Relaxed structures from a DFT study of the gas-phase oxidative addition Ir(acac)(CO)2 + H2 → IrH2(acac)(CO)2; acac: acetylacetonate

They can include metastable forms and fragments. Learned potentials proposed many of the starting structures.

A free molecule (7 C, 9 H, 1 Ir and 4 O atoms, singlet), relaxed in ωB97X-D3(BJ):
21
pbc="F F F"
Ir -1.914 0.299 -0.309
C 1.439 -2.587 -0.17
H 2.473 -2.509 0.19
H 1.439 -2.91 -1.222
H 0.906 -3.357 0.408
C 0.683 -1.283 -0.056
O -0.506 -1.32 -0.483
C 1.34 -0.158 0.491
H 2.369 -0.3 0.818
C 0.814 1.135 0.608
C 1.686 2.241 1.152
H 2.696 1.895 1.403
H 1.748 3.048 0.406
H 1.207 2.663 2.049
O -0.361 1.521 0.29
C -3.413 -0.747 -0.62
O -4.344 -1.389 -0.771
C -1.672 0.956 -2.189
O -1.587 1.384 -3.235
H -2.114 -0.078 1.242
H -2.89 1.497 -0.003
